Relaxed structures: Fm-3m Au(100) on Im-3 IrAs3(100)

9 cells of Au(100) on 1 of IrAs3(100), with [01-1] along [001]; the film is strained by −2.6% and −2.6% in the plane and +4.1% along its normal. The learned potential PET-MAD placed the film on the substrate, for up to three pairs of terminations. DFT then relaxed up to 6 Å on each side of the interface, with the rest of the substrate held and the rest of the film rigid, and the same atoms of each slab alone.

The interface (As72Au54Ir24), relaxed in r2SCAN+rVV10:
150
Lattice="8.4924 0 0 0 8.4924 0 0 0 51.2" pbc="T T F"
As 1.118 2.925 6.793
As 7.367 2.917 6.79
As 3.045 8.484 8.145
As 5.441 8.483 8.139
As 4.245 5.404 8.443
As 4.245 3.113 8.531
Ir 2.13 2.113 8.934
Ir 6.36 2.111 8.931
Ir 2.17 6.413 9.034
Ir 6.319 6.414 9.035
As 8.49 1.237 9.745
As 8.491 7.278 9.745
As 1.257 4.259 9.758
As 7.232 4.261 9.757
As 3.011 1.284 11.063
As 5.48 1.284 11.062
As 3.004 7.226 11.069
As 5.486 7.225 11.069
As 1.282 4.242 12.247
As 7.21 4.243 12.247
As 0 1.233 12.33
As 0 7.26 12.33
Ir 2.123 2.123 13.16
Ir 6.369 2.123 13.16
Ir 2.123 6.369 13.16
Ir 6.369 6.369 13.16
As 4.246 3.013 13.99
As 4.246 5.479 13.99
As 2.953 0 14.05
As 5.539 0 14.05
As 1.233 2.953 15.283
As 7.26 2.953 15.283
As 1.233 5.539 15.283
As 7.26 5.539 15.283
As 2.953 0 16.516
As 5.539 0 16.516
As 4.246 3.013 16.576
As 4.246 5.479 16.576
Ir 2.123 2.123 17.406
Ir 6.369 2.123 17.406
Ir 2.123 6.369 17.406
Ir 6.369 6.369 17.406
As 0 1.233 18.236
As 0 7.26 18.236
As 1.293 4.246 18.296
As 7.199 4.246 18.296
As 3.013 1.293 19.529
As 5.479 1.293 19.529
As 3.013 7.199 19.529
As 5.479 7.199 19.529
As 0 1.233 20.822
As 1.293 4.246 20.762
As 7.199 4.246 20.762
As 0 7.26 20.822
Ir 2.123 2.123 21.652
Ir 6.369 2.123 21.652
Ir 2.123 6.369 21.652
Ir 6.369 6.369 21.652
As 2.953 0 22.543
As 5.539 0 22.543
As 4.246 3.013 22.483
As 4.246 5.479 22.483
As 1.233 2.953 23.776
As 7.26 2.953 23.776
As 1.233 5.539 23.776
As 7.26 5.539 23.776
As 2.953 0 25.009
As 5.539 0 25.009
As 4.246 3.013 25.069
As 4.246 5.479 25.069
Ir 2.123 2.123 25.899
Ir 6.369 2.123 25.899
Ir 2.123 6.369 25.899
Ir 6.369 6.369 25.899
As 0 1.228 26.734
As 0 7.265 26.707
As 1.284 4.243 26.766
As 7.208 4.243 26.767
As 3.007 1.286 28.048
As 5.486 1.286 28.048
As 3.014 7.2 28.029
As 5.478 7.201 28.028
As 1.298 4.19 29.215
As 7.195 4.19 29.216
As 0 1.209 29.32
As 0.001 7.239 29.255
Ir 2.139 2.071 30.123
Ir 6.354 2.071 30.124
Ir 2.11 6.339 30.097
Ir 6.384 6.34 30.094
As 4.246 3.014 30.898
As 4.249 5.472 30.967
As 2.551 8.46 31.264
As 5.941 8.46 31.263
As 1.186 5.141 31.978
As 7.3 5.149 31.983
Au 1.44 2.838 32.741
Au 7.029 2.85 32.748
Au 4.25 8.389 33.221
Au 4.233 2.783 33.433
Au 1.39 0.305 33.474
Au 7.097 0.319 33.477
Au 4.308 5.568 33.521
Au 1.513 6.158 34.124
Au 7.149 6.179 34.142
Au 0.007 2.014 35.271
Au 2.803 1.848 35.649
Au 5.703 1.867 35.639
Au 2.943 4.588 35.823
Au 5.7 4.606 35.819
Au 2.964 7.598 35.847
Au 5.667 7.61 35.852
Au 0.075 7.742 35.945
Au 0.08 4.625 35.965
Au 1.49 0.533 37.943
Au 4.31 0.494 37.922
Au 7.132 0.54 37.932
Au 1.495 3.284 37.928
Au 4.318 3.262 37.921
Au 7.137 3.286 37.918
Au 4.319 6.114 37.939
Au 1.501 6.161 37.942
Au 7.14 6.164 37.941
Au 0.071 1.903 40.047
Au 2.902 1.903 40.047
Au 5.733 1.903 40.047
Au 0.071 4.734 40.047
Au 2.902 4.734 40.047
Au 5.733 4.734 40.047
Au 0.071 7.565 40.047
Au 2.902 7.565 40.047
Au 5.733 7.565 40.047
Au 1.484 0.482 42.201
Au 4.315 0.482 42.201
Au 7.146 0.482 42.201
Au 1.484 3.313 42.201
Au 4.315 3.313 42.201
Au 7.146 3.313 42.201
Au 1.484 6.144 42.201
Au 4.315 6.144 42.201
Au 7.146 6.144 42.201
Au 0.071 1.899 44.348
Au 2.901 1.899 44.348
Au 5.732 1.899 44.348
Au 0.071 4.73 44.348
Au 2.901 4.73 44.348
Au 5.732 4.73 44.348
Au 0.071 7.561 44.348
Au 2.901 7.561 44.348
Au 5.732 7.561 44.348

The strained slab of Fm-3m Au(100) alone (Au54), relaxed in r2SCAN+rVV10:
54
Lattice="8.4924 0 0 0 8.4924 0 0 0 24" pbc="T T F"
Au 1.494 0.445 6.748
Au 4.325 0.446 6.748
Au 7.156 0.445 6.748
Au 1.495 3.276 6.748
Au 4.326 3.276 6.748
Au 7.157 3.276 6.748
Au 1.493 6.107 6.748
Au 4.324 6.107 6.748
Au 7.155 6.107 6.748
Au 0.077 1.861 8.829
Au 2.908 1.86 8.829
Au 5.738 1.86 8.829
Au 0.076 4.691 8.829
Au 2.907 4.691 8.829
Au 5.737 4.691 8.829
Au 0.076 7.522 8.829
Au 2.907 7.522 8.829
Au 5.738 7.522 8.829
Au 1.489 0.445 10.938
Au 4.32 0.445 10.938
Au 7.15 0.445 10.938
Au 1.488 3.276 10.938
Au 4.319 3.276 10.938
Au 7.15 3.275 10.938
Au 1.488 6.107 10.938
Au 4.319 6.107 10.938
Au 7.15 6.106 10.938
Au 0.07 1.859 13.068
Au 2.901 1.859 13.068
Au 5.732 1.859 13.068
Au 0.07 4.69 13.068
Au 2.901 4.69 13.068
Au 5.732 4.69 13.068
Au 0.07 7.521 13.068
Au 2.901 7.521 13.068
Au 5.732 7.521 13.068
Au 1.483 0.438 15.222
Au 4.314 0.438 15.222
Au 7.145 0.438 15.222
Au 1.483 3.269 15.222
Au 4.314 3.269 15.222
Au 7.145 3.269 15.222
Au 1.483 6.1 15.222
Au 4.314 6.1 15.222
Au 7.145 6.1 15.222
Au 0.07 1.855 17.368
Au 2.901 1.855 17.368
Au 5.731 1.855 17.368
Au 0.07 4.686 17.368
Au 2.901 4.686 17.368
Au 5.731 4.686 17.368
Au 0.07 7.517 17.368
Au 2.901 7.517 17.368
Au 5.731 7.517 17.368
